Relaxed structures from a DFT study of an adlayer of Me-amd on Co(0001)

They can include metastable forms and reference structures, such as a clean host or a free molecule. Learned potentials proposed many of the starting structures, and made any amorphous part.

A slab (C16Co100H36N8, net moment 164.4 μB), relaxed in rev-vdW-DF2 with the first 50 atoms held:
160
Lattice="12.3913 0 0 -6.1956 10.7311 0 0 0 25" pbc="T T F"
Co 0 1.431 6
Co 2.478 1.431 6
Co 4.956 1.431 6
Co 7.435 1.431 6
Co 9.913 1.431 6
Co -1.239 3.577 6
Co 1.239 3.577 6
Co 3.717 3.577 6
Co 6.196 3.577 6
Co 8.674 3.577 6
Co -2.478 5.723 6
Co 0 5.723 6
Co 2.478 5.723 6
Co 4.957 5.723 6
Co 7.435 5.723 6
Co -3.717 7.87 6
Co -1.239 7.87 6
Co 1.239 7.87 6
Co 3.717 7.87 6
Co 6.196 7.87 6
Co -4.957 10.016 6
Co -2.478 10.016 6
Co 0 10.016 6
Co 2.478 10.016 6
Co 4.957 10.016 6
Co 1.239 0.715 8.001
Co 3.717 0.715 8.001
Co 6.196 0.715 8.001
Co 8.674 0.715 8.001
Co 11.152 0.715 8.001
Co 0 2.862 8.001
Co 2.478 2.862 8.001
Co 4.957 2.862 8.001
Co 7.435 2.862 8.001
Co 9.913 2.862 8.001
Co -1.239 5.008 8.001
Co 1.239 5.008 8.001
Co 3.717 5.008 8.001
Co 6.196 5.008 8.001
Co 8.674 5.008 8.001
Co -2.478 7.154 8.001
Co 0 7.154 8.001
Co 2.478 7.154 8.001
Co 4.957 7.154 8.001
Co 7.435 7.154 8.001
Co -3.717 9.3 8.001
Co -1.239 9.3 8.001
Co 1.239 9.3 8.001
Co 3.717 9.3 8.001
Co 6.196 9.3 8.001
Co 0.009 1.416 10.031
Co 4.944 1.441 9.998
Co 7.432 1.439 10.049
Co -1.246 3.566 10.02
Co 1.261 3.574 10.027
Co 3.703 3.57 10.046
Co -2.469 5.73 10
Co 0.013 5.746 10.03
Co 2.491 5.726 10.005
Co -3.736 7.862 10.036
Co 1.224 7.866 10.027
Co 3.736 7.865 10.023
Co -4.956 10.039 10.049
Co -2.466 10 10.039
Co -0.025 10.002 10.03
Co 2.463 10.034 10.028
Co 4.95 10.013 10.011
Co 2.443 1.446 10.078
Co 9.894 1.435 10.061
Co 8.676 3.549 10.056
Co 6.216 3.597 10.065
Co 4.984 5.73 10.069
Co 7.429 5.724 10.06
Co -1.216 7.882 10.084
Co 6.201 7.851 10.068
Co 3.698 0.722 11.915
Co 6.135 0.69 11.898
Co 11.133 0.701 11.932
Co 0.038 2.868 11.906
Co 4.981 2.88 11.933
Co -1.207 5.025 11.912
Co 1.27 5 11.924
Co 3.735 5.024 11.937
Co 8.727 4.984 11.9
Co -2.486 7.141 11.937
Co 2.465 7.16 11.908
Co -3.751 9.277 11.945
Co 1.223 9.292 11.934
Co 3.679 9.34 11.927
Co 6.173 9.293 11.939
Co 1.216 0.709 12.137
Co 8.624 0.714 12.068
Co 7.454 2.817 12.075
Co 2.514 2.876 12.149
Co 9.994 2.874 12.057
Co 6.231 5.023 12.1
Co 0.019 7.131 12.135
Co 7.437 7.126 12.077
Co 4.889 7.201 12.081
Co -1.283 9.286 12.13
N 7.976 1.708 13.83
N 6.936 6.077 13.842
H 6.004 0.93 13.884
H 8.667 4.842 13.906
N 10.033 2.729 14.021
N 4.958 7.254 14.047
N 1.137 0.887 14.089
N 2.534 2.735 14.103
N -0.014 7.208 14.09
N -1.353 9.095 14.079
H 5.815 10.184 14.141
H 3.805 0.175 14.213
H -0.512 3.69 14.156
H 3.671 4.494 14.238
H 1.448 5.718 14.196
H 3.08 8.154 14.229
C 6.863 1.099 14.564
C 9.013 2.138 14.609
C 8.042 5.458 14.582
C 6.011 6.715 14.626
C 1.861 1.785 14.768
C -1.289 3.293 14.83
C -0.746 8.11 14.752
C -5.865 10.661 14.839
C 3.335 3.671 14.889
C 0.762 6.252 14.874
C 3.941 7.901 14.868
C -2.138 10.047 14.853
H 7.124 0.118 15.002
H 8.716 6.206 15.041
H -3.096 9.612 15.2
H 4.25 3.197 15.299
H 4.302 8.846 15.316
H -5.256 9.849 15.287
H 6.472 1.767 15.356
H 7.681 4.761 15.361
H 0.132 5.496 15.373
H -0.807 2.549 15.488
H -1.651 4.133 15.455
H 12.122 0.401 15.641
H 1.381 6.747 15.644
H 2.769 4.117 15.729
H 3.581 7.243 15.679
H -1.594 10.434 15.736
C 8.959 1.921 16.1
C 6.226 6.792 16.117
H 8.755 0.864 16.327
C 1.96 1.729 16.277
H 7.261 7.084 16.347
C -0.906 8.022 16.255
H -1.939 8.252 16.55
H 3.006 1.845 16.596
H 9.894 2.204 16.592
H 8.145 2.508 16.557
H 6.057 5.809 16.59
H -0.66 7.025 16.634
H 5.555 7.515 16.589
H 1.588 0.783 16.682
H 1.39 2.549 16.748
H -0.253 8.748 16.771

A slab (C16Co100H36N8, net moment 163.9 μB), relaxed in rev-vdW-DF2 with the first 50 atoms held:
160
Lattice="12.3913 0 0 -6.1956 10.7311 0 0 0 25" pbc="T T F"
Co 0 1.431 6
Co 2.478 1.431 6
Co 4.956 1.431 6
Co 7.435 1.431 6
Co 9.913 1.431 6
Co -1.239 3.577 6
Co 1.239 3.577 6
Co 3.717 3.577 6
Co 6.196 3.577 6
Co 8.674 3.577 6
Co -2.478 5.723 6
Co 0 5.723 6
Co 2.478 5.723 6
Co 4.957 5.723 6
Co 7.435 5.723 6
Co -3.717 7.87 6
Co -1.239 7.87 6
Co 1.239 7.87 6
Co 3.717 7.87 6
Co 6.196 7.87 6
Co -4.957 10.016 6
Co -2.478 10.016 6
Co 0 10.016 6
Co 2.478 10.016 6
Co 4.957 10.016 6
Co 1.239 0.715 8.001
Co 3.717 0.715 8.001
Co 6.196 0.715 8.001
Co 8.674 0.715 8.001
Co 11.152 0.715 8.001
Co 0 2.862 8.001
Co 2.478 2.862 8.001
Co 4.957 2.862 8.001
Co 7.435 2.862 8.001
Co 9.913 2.862 8.001
Co -1.239 5.008 8.001
Co 1.239 5.008 8.001
Co 3.717 5.008 8.001
Co 6.196 5.008 8.001
Co 8.674 5.008 8.001
Co -2.478 7.154 8.001
Co 0 7.154 8.001
Co 2.478 7.154 8.001
Co 4.957 7.154 8.001
Co 7.435 7.154 8.001
Co -3.717 9.3 8.001
Co -1.239 9.3 8.001
Co 1.239 9.3 8.001
Co 3.717 9.3 8.001
Co 6.196 9.3 8.001
Co 4.941 1.439 9.995
Co -1.23 3.569 9.995
Co 1.267 3.567 10.024
Co 3.704 3.568 10.049
Co 8.67 3.557 10.026
Co -2.466 5.729 9.993
Co 0.016 5.745 10.026
Co 2.495 5.725 10.006
Co -3.737 7.859 10.036
Co 1.227 7.862 10.022
Co 3.739 7.863 10.028
Co -4.956 10.033 10.044
Co -2.465 9.997 10.039
Co -0.024 10.002 10.03
Co 2.466 10.026 10.027
Co 4.948 10.025 10.027
Co -0.009 1.398 10.066
Co 2.44 1.442 10.078
Co 7.436 1.444 10.051
Co 9.901 1.416 10.079
Co 6.214 3.594 10.057
Co 4.983 5.729 10.069
Co 7.43 5.733 10.054
Co -1.212 7.884 10.085
Co 6.198 7.854 10.07
Co 3.71 0.712 11.917
Co 6.131 0.694 11.899
Co 0.055 2.886 11.9
Co 4.981 2.872 11.93
Co -1.213 5.011 11.901
Co 1.274 4.999 11.921
Co 3.736 5.014 11.939
Co 8.733 4.983 11.891
Co -2.483 7.14 11.928
Co 2.457 7.157 11.916
Co -3.741 9.263 11.94
Co 1.208 9.27 11.931
Co 3.686 9.316 11.926
Co 6.157 9.313 11.936
Co 9.984 2.91 11.963
Co 8.559 0.629 12.12
Co 1.239 0.682 12.122
Co 11.103 0.757 12.075
Co 7.48 2.848 12.066
Co 6.25 5.003 12.073
Co 0.01 7.112 12.13
Co 7.421 7.129 12.091
Co 4.896 7.189 12.087
Co -1.267 9.29 12.148
Co 2.512 2.855 12.161
N 10.35 1.892 13.587
N 7.948 1.785 13.713
N 6.981 6.063 13.837
H 8.968 5.3 13.885
C 9.178 1.2 13.979
N 1.291 0.694 14.08
N 2.518 2.657 14.117
N -0.144 7.082 14.076
N 4.904 7.055 14.051
N -1.263 9.107 14.099
H 6.032 9.923 14.144
H 1.086 5.391 14.177
H 3.052 8.003 14.231
H 4.104 0.285 14.27
H 5.93 1.896 14.274
H -0.391 2.99 14.307
H 3.498 4.499 14.263
C 6.857 1.424 14.632
C 8.114 5.483 14.572
C 5.932 6.46 14.622
H 6.691 0.337 14.694
C -1.305 2.514 14.696
C 1.945 1.634 14.77
C 0.41 5.965 14.833
C -0.792 8.036 14.751
C -5.563 10.337 14.792
C 3.233 3.651 14.913
C 3.78 7.484 14.875
C -1.94 10.123 14.894
H 7.869 4.513 15.041
H -4.877 9.496 15.015
C 9.301 0.23 15.132
H 2.337 10.178 15.081
H 4.086 10.475 15.093
H 10.465 3.297 15.175
H -0.373 5.266 15.185
H -2.932 9.782 15.235
H 4.182 3.255 15.329
H 8.506 6.178 15.34
H 3.258 6.631 15.344
H -1.012 1.781 15.468
H 7.08 1.81 15.646
H 1.003 6.297 15.705
H 4.089 8.186 15.67
H -6.045 10.656 15.733
H 2.628 4.044 15.752
H -1.36 10.429 15.785
H 9.201 0.744 16.107
C 5.975 6.189 16.105
C -1.015 7.91 16.244
C 2.066 1.565 16.277
H 6.233 5.136 16.297
H -2.004 8.294 16.524
H 3.09 1.811 16.595
H 5.019 6.401 16.591
H 6.751 6.801 16.595
H -0.952 6.869 16.577
H 1.825 0.573 16.669
H 1.395 2.295 16.762
H -0.267 8.49 16.812

A slab (C16Co100H36N8, net moment 164.4 μB), relaxed in rev-vdW-DF2 with the first 50 atoms held:
160
Lattice="12.3913 0 0 -6.1956 10.7311 0 0 0 25" pbc="T T F"
Co 0 1.431 6
Co 2.478 1.431 6
Co 4.956 1.431 6
Co 7.435 1.431 6
Co 9.913 1.431 6
Co -1.239 3.577 6
Co 1.239 3.577 6
Co 3.717 3.577 6
Co 6.196 3.577 6
Co 8.674 3.577 6
Co -2.478 5.723 6
Co 0 5.723 6
Co 2.478 5.723 6
Co 4.957 5.723 6
Co 7.435 5.723 6
Co -3.717 7.87 6
Co -1.239 7.87 6
Co 1.239 7.87 6
Co 3.717 7.87 6
Co 6.196 7.87 6
Co -4.957 10.016 6
Co -2.478 10.016 6
Co 0 10.016 6
Co 2.478 10.016 6
Co 4.957 10.016 6
Co 1.239 0.715 8.001
Co 3.717 0.715 8.001
Co 6.196 0.715 8.001
Co 8.674 0.715 8.001
Co 11.152 0.715 8.001
Co 0 2.862 8.001
Co 2.478 2.862 8.001
Co 4.957 2.862 8.001
Co 7.435 2.862 8.001
Co 9.913 2.862 8.001
Co -1.239 5.008 8.001
Co 1.239 5.008 8.001
Co 3.717 5.008 8.001
Co 6.196 5.008 8.001
Co 8.674 5.008 8.001
Co -2.478 7.154 8.001
Co 0 7.154 8.001
Co 2.478 7.154 8.001
Co 4.957 7.154 8.001
Co 7.435 7.154 8.001
Co -3.717 9.3 8.001
Co -1.239 9.3 8.001
Co 1.239 9.3 8.001
Co 3.717 9.3 8.001
Co 6.196 9.3 8.001
Co 0.009 1.416 10.031
Co 4.944 1.441 9.998
Co 7.432 1.439 10.049
Co -1.246 3.566 10.02
Co 1.261 3.574 10.026
Co 3.703 3.57 10.046
Co -2.469 5.73 10
Co 0.013 5.746 10.03
Co 2.491 5.726 10.005
Co -3.736 7.862 10.036
Co 1.224 7.866 10.027
Co 3.736 7.865 10.023
Co -4.956 10.039 10.049
Co -2.466 10 10.039
Co -0.025 10.002 10.03
Co 2.463 10.034 10.028
Co 4.95 10.013 10.011
Co 2.443 1.446 10.078
Co 9.894 1.435 10.061
Co 8.676 3.549 10.056
Co 6.216 3.596 10.065
Co 4.984 5.73 10.069
Co 7.429 5.724 10.06
Co -1.216 7.882 10.084
Co 6.201 7.851 10.068
Co 3.698 0.721 11.915
Co 6.135 0.69 11.898
Co 11.133 0.701 11.932
Co 0.038 2.868 11.906
Co 4.981 2.879 11.934
Co -1.207 5.025 11.912
Co 1.27 4.999 11.924
Co 3.735 5.024 11.937
Co 8.728 4.984 11.9
Co -2.486 7.14 11.937
Co 2.465 7.16 11.908
Co -3.751 9.277 11.945
Co 1.223 9.292 11.934
Co 3.679 9.339 11.927
Co 6.173 9.293 11.939
Co 1.216 0.709 12.137
Co 8.624 0.714 12.069
Co 7.454 2.816 12.075
Co 2.514 2.876 12.149
Co 9.994 2.873 12.057
Co 6.231 5.023 12.101
Co 0.019 7.13 12.135
Co 7.437 7.126 12.077
Co 4.889 7.201 12.081
Co -1.283 9.285 12.13
N 7.976 1.707 13.829
N 6.935 6.077 13.842
H 6.007 0.923 13.884
H 8.667 4.841 13.907
N 10.034 2.728 14.021
N 4.958 7.253 14.047
N 1.137 0.885 14.089
N 2.533 2.734 14.103
N -0.013 7.207 14.09
N -1.352 9.094 14.079
H 5.816 10.183 14.141
H 3.804 0.173 14.213
H -0.508 3.685 14.156
H 3.67 4.494 14.239
H 1.446 5.714 14.195
H 3.079 8.151 14.229
C 6.864 1.099 14.565
C 9.013 2.139 14.609
C 8.041 5.458 14.583
C 6.011 6.716 14.626
C 1.861 1.784 14.768
C -1.287 3.292 14.83
C -0.743 8.11 14.752
C -5.865 10.659 14.838
C 3.334 3.67 14.889
C 0.763 6.251 14.873
C 3.94 7.901 14.868
C -2.137 10.046 14.854
H 7.127 0.121 15.009
H 8.715 6.205 15.043
H -3.093 9.611 15.203
H 4.25 3.195 15.298
H 4.3 8.848 15.313
H -5.256 9.848 15.287
H 6.469 1.769 15.353
H 7.68 4.76 15.361
H 0.131 5.496 15.374
H -0.809 2.549 15.49
H -1.648 4.135 15.451
H 12.123 0.4 15.64
H 1.383 6.745 15.642
H 2.769 4.115 15.729
H 3.583 7.244 15.681
H -1.591 10.435 15.735
C 8.958 1.925 16.1
C 6.228 6.796 16.117
H 8.762 0.866 16.33
C 1.96 1.728 16.277
H 7.262 7.09 16.345
C -0.901 8.024 16.255
H 3.006 1.845 16.597
H 9.889 2.217 16.594
H 8.138 2.506 16.553
H 6.06 5.814 16.593
H -0.657 7.026 16.635
H 5.557 7.52 16.588
H -1.932 8.257 16.552
H 1.589 0.782 16.681
H 1.389 2.547 16.748
H -0.244 8.747 16.769

A slab (C20Co100H45N10, net moment 164.4 μB), relaxed in rev-vdW-DF2 with the first 50 atoms held:
175
Lattice="12.3913 0 0 -6.1956 10.7311 0 0 0 25" pbc="T T F"
Co 0 1.431 6
Co 2.478 1.431 6
Co 4.956 1.431 6
Co 7.435 1.431 6
Co 9.913 1.431 6
Co -1.239 3.577 6
Co 1.239 3.577 6
Co 3.717 3.577 6
Co 6.196 3.577 6
Co 8.674 3.577 6
Co -2.478 5.723 6
Co 0 5.723 6
Co 2.478 5.723 6
Co 4.957 5.723 6
Co 7.435 5.723 6
Co -3.717 7.87 6
Co -1.239 7.87 6
Co 1.239 7.87 6
Co 3.717 7.87 6
Co 6.196 7.87 6
Co -4.957 10.016 6
Co -2.478 10.016 6
Co 0 10.016 6
Co 2.478 10.016 6
Co 4.957 10.016 6
Co 1.239 0.715 8.001
Co 3.717 0.715 8.001
Co 6.196 0.715 8.001
Co 8.674 0.715 8.001
Co 11.152 0.715 8.001
Co 0 2.862 8.001
Co 2.478 2.862 8.001
Co 4.957 2.862 8.001
Co 7.435 2.862 8.001
Co 9.913 2.862 8.001
Co -1.239 5.008 8.001
Co 1.239 5.008 8.001
Co 3.717 5.008 8.001
Co 6.196 5.008 8.001
Co 8.674 5.008 8.001
Co -2.478 7.154 8.001
Co 0 7.154 8.001
Co 2.478 7.154 8.001
Co 4.957 7.154 8.001
Co 7.435 7.154 8.001
Co -3.717 9.3 8.001
Co -1.239 9.3 8.001
Co 1.239 9.3 8.001
Co 3.717 9.3 8.001
Co 6.196 9.3 8.001
Co 0.017 1.427 10.025
Co 4.948 1.401 10.011
Co 7.44 1.412 10.023
Co 9.897 1.426 10.028
Co -1.243 3.599 10.026
Co 1.243 3.59 10.03
Co 3.718 3.57 9.99
Co 6.194 3.599 10.022
Co 8.671 3.577 10
Co -2.454 5.716 10.036
Co 2.455 5.702 10.036
Co 7.42 5.711 10.024
Co -3.721 7.888 10.027
Co -1.239 7.891 10.041
Co 1.245 7.887 10.029
Co 3.738 7.854 10.037
Co 6.176 7.865 10.029
Co 4.949 10.016 10.006
Co 2.481 1.395 10.055
Co 0.002 5.689 10.081
Co 4.979 5.742 10.076
Co -4.935 10.033 10.06
Co -2.471 9.995 10.12
Co -0.012 9.978 10.084
Co 2.457 10.035 10.064
Co 6.214 0.724 11.929
Co 11.129 0.723 11.918
Co -0.023 2.881 11.908
Co 2.476 2.861 11.906
Co 4.961 2.858 11.884
Co 7.44 2.869 11.905
Co 9.913 2.889 11.917
Co 3.733 4.982 11.915
Co 8.658 5.003 11.922
Co 0.003 7.143 11.914
Co 2.496 7.11 11.909
Co 7.427 7.121 11.901
Co -2.489 7.154 11.918
Co 3.716 9.309 11.93
Co 6.168 9.301 11.912
Co 1.179 0.75 12.084
Co 3.759 0.727 12.05
Co 8.679 0.769 12.096
Co 6.192 4.968 12.14
Co 4.972 7.16 12.134
Co -3.793 9.289 12.081
Co 1.299 9.284 12.08
Co -1.266 5.024 12.166
Co 1.252 4.981 12.163
Co -1.224 9.257 12.197
N 1.964 9.192 13.946
N 0.949 0.597 14.031
N 4.111 0.887 13.957
H 2.889 7.305 14.049
N -4.26 9.245 14.004
N 8.689 0.69 14.052
H 2.715 2.413 14.097
N 1.154 4.899 14.139
N -1.161 5.005 14.134
N 6.027 4.991 14.101
N 5.223 7.159 14.091
H -0.27 2.296 14.152
H 9.168 2.703 14.186
H 6.725 3.027 14.232
H 4.871 9.227 14.178
N -1.22 9.495 14.169
H 3.244 4.878 14.253
H 9.149 5.135 14.261
H 1.129 7.287 14.253
H -3.004 7.6 14.272
H 4.369 2.945 14.437
H 7.664 7.224 14.365
C 2.031 7.856 14.494
C 3.663 2.112 14.578
H -0.847 7.485 14.581
C -3.966 7.977 14.642
C -4.741 10.279 14.694
C 2.292 10.263 14.68
C -1.506 10.683 14.708
C 0.299 1.63 14.823
C -0.004 4.933 14.807
C 5.629 6.078 14.77
C 9.065 1.837 14.855
C 6.557 3.892 14.893
C 2.379 4.876 14.932
C -2.375 5.073 14.937
C 5.053 8.384 14.867
C -0.89 8.441 15.117
H 10.03 1.69 15.371
H 1.009 2.26 15.391
H 7.518 4.159 15.363
H -0.419 1.206 15.549
H 5.954 8.613 15.451
H 8.311 2.093 15.623
H 2.453 3.98 15.572
H 9.885 4.186 15.582
H 2.477 5.751 15.597
H -2.398 5.96 15.596
H 2.177 7.813 15.588
H 4.207 8.33 15.569
H 0.077 8.597 15.619
H 3.455 2.007 15.659
H 5.878 3.564 15.702
H -3.92 8.008 15.745
H -1.653 8.351 15.913
C 5.036 0.253 16.154
H 5.413 1.281 16.249
C 2.452 10.226 16.184
C -4.719 10.332 16.208
C -0.047 4.91 16.32
C 5.666 6.062 16.283
H 1.828 0.59 16.537
H -0.384 10.307 16.525
H 3.505 10.39 16.471
H 8.067 0.308 16.642
H 2.12 9.286 16.635
H -4.06 9.578 16.648
H -5.723 10.198 16.643
H -0.69 4.089 16.678
H 5.111 5.193 16.669
H -0.485 5.844 16.709
H 6.702 5.965 16.651
H 5.231 6.96 16.728
H 4.169 0.155 16.826
H 0.939 4.786 16.774

A slab (C20Co100H45N10, net moment 164.4 μB), relaxed in rev-vdW-DF2 with the first 50 atoms held:
175
Lattice="12.3913 0 0 -6.1956 10.7311 0 0 0 25" pbc="T T F"
Co 0 1.431 6
Co 2.478 1.431 6
Co 4.956 1.431 6
Co 7.435 1.431 6
Co 9.913 1.431 6
Co -1.239 3.577 6
Co 1.239 3.577 6
Co 3.717 3.577 6
Co 6.196 3.577 6
Co 8.674 3.577 6
Co -2.478 5.723 6
Co 0 5.723 6
Co 2.478 5.723 6
Co 4.957 5.723 6
Co 7.435 5.723 6
Co -3.717 7.87 6
Co -1.239 7.87 6
Co 1.239 7.87 6
Co 3.717 7.87 6
Co 6.196 7.87 6
Co -4.957 10.016 6
Co -2.478 10.016 6
Co 0 10.016 6
Co 2.478 10.016 6
Co 4.957 10.016 6
Co 1.239 0.715 8.001
Co 3.717 0.715 8.001
Co 6.196 0.715 8.001
Co 8.674 0.715 8.001
Co 11.152 0.715 8.001
Co 0 2.862 8.001
Co 2.478 2.862 8.001
Co 4.957 2.862 8.001
Co 7.435 2.862 8.001
Co 9.913 2.862 8.001
Co -1.239 5.008 8.001
Co 1.239 5.008 8.001
Co 3.717 5.008 8.001
Co 6.196 5.008 8.001
Co 8.674 5.008 8.001
Co -2.478 7.154 8.001
Co 0 7.154 8.001
Co 2.478 7.154 8.001
Co 4.957 7.154 8.001
Co 7.435 7.154 8.001
Co -3.717 9.3 8.001
Co -1.239 9.3 8.001
Co 1.239 9.3 8.001
Co 3.717 9.3 8.001
Co 6.196 9.3 8.001
Co 0.032 1.429 10.031
Co 4.98 1.415 10.029
Co 9.904 1.414 10.03
Co -1.232 3.588 10.025
Co 3.695 3.562 10.03
Co 6.19 3.599 10.025
Co 8.676 3.568 9.991
Co -2.461 5.73 10.035
Co 2.462 5.721 10.015
Co 7.417 5.701 10.011
Co -3.71 7.876 10.026
Co 1.215 7.87 10.018
Co 3.741 7.864 10.021
Co 6.175 7.867 10.01
Co 2.482 10.034 10.014
Co 4.972 10.025 9.996
Co 2.466 1.448 10.086
Co 7.442 1.395 10.065
Co 1.262 3.587 10.063
Co -0.018 5.712 10.083
Co 4.983 5.738 10.07
Co -1.236 7.871 10.088
Co -4.917 10.036 10.062
Co -2.466 9.989 10.073
Co -0.028 10.027 10.062
Co 3.724 0.69 11.93
Co 11.181 0.723 11.919
Co 9.898 2.845 11.906
Co -0.009 2.867 11.933
Co 4.94 2.866 11.905
Co 7.44 2.869 11.906
Co 3.709 5.016 11.901
Co 8.641 4.984 11.897
Co 7.391 7.12 11.861
Co 2.514 7.204 11.89
Co 1.282 9.326 11.902
Co 3.743 9.338 11.908
Co 6.194 9.3 11.902
Co 1.241 5.06 12.032
Co -2.532 7.143 12.012
Co 0.024 7.115 12.044
Co 1.247 0.694 12.123
Co 8.716 0.718 12.135
Co 6.219 0.763 12.092
Co 2.476 2.887 12.144
Co -1.309 4.966 12.071
Co 6.172 4.977 12.141
Co 4.94 7.174 12.129
Co -3.681 9.24 12.064
Co -1.146 9.271 12.116
N 0.762 6.125 13.806
H 7.181 7.337 13.771
H 2.164 7.692 13.817
N -3.234 8.074 13.794
N 6.332 1.051 14.029
N -1.178 4.921 14.033
N 1.262 0.785 14.077
N 8.623 0.859 14.09
N 2.349 2.817 14.114
N 6.073 5.067 14.106
N 4.946 7.083 14.101
N -1.112 8.902 14.104
H 10.698 0.712 14.233
H 4.61 2.205 14.248
H 7.372 3.449 14.235
H 9.549 3.687 14.241
H 3.611 4.457 14.248
H 4.21 9.023 14.216
H 6.589 9.632 14.159
H 4.342 0.462 14.354
C 1.901 6.789 14.42
C 8.064 7.361 14.439
H 0.898 9.37 14.442
H 2.788 6.159 14.469
C 5.039 1.273 14.64
C -0.131 5.486 14.607
C -2.205 8.388 14.625
C 7.462 1.038 14.736
H 8.338 6.325 14.691
C 1.77 1.809 14.767
C 5.464 6.049 14.775
C 9.825 0.757 14.902
C 3.014 3.827 14.92
C 6.774 4.079 14.906
C -2.089 4.174 14.877
C 4.492 8.209 14.9
C -5.449 10.408 14.852
C -0.002 9.117 15.016
H 7.691 7.863 15.35
H 1.7 7.188 15.424
H -1.563 3.39 15.451
H 6.088 3.424 15.467
H 2.311 4.466 15.472
H 3.618 7.987 15.538
H -4.67 9.957 15.493
H 3.633 10.581 15.534
H 6.095 10.689 15.503
H 9.97 1.62 15.573
H 7.465 4.545 15.635
H -2.622 4.82 15.603
H 0.205 8.215 15.607
H 5.283 8.585 15.572
H 5.041 1.338 15.743
H 3.715 3.395 15.658
H -0.204 9.929 15.73
C 0.037 5.365 16.105
C -2.368 8.149 16.11
C 7.511 1.192 16.241
C 1.697 1.781 16.28
C 5.37 6.02 16.287
H -2.657 7.107 16.317
H 0.121 4.303 16.384
H 8.119 2.068 16.518
H 0.918 5.883 16.492
H -3.18 8.781 16.506
H 0.677 1.537 16.615
H -0.849 5.754 16.629
H 4.401 6.413 16.623
H 7.993 0.314 16.699
H 2.359 0.998 16.69
H 6.528 1.313 16.703
H 1.985 2.732 16.736
H 5.481 5.006 16.685
H -1.466 8.377 16.681
H 6.15 6.649 16.752
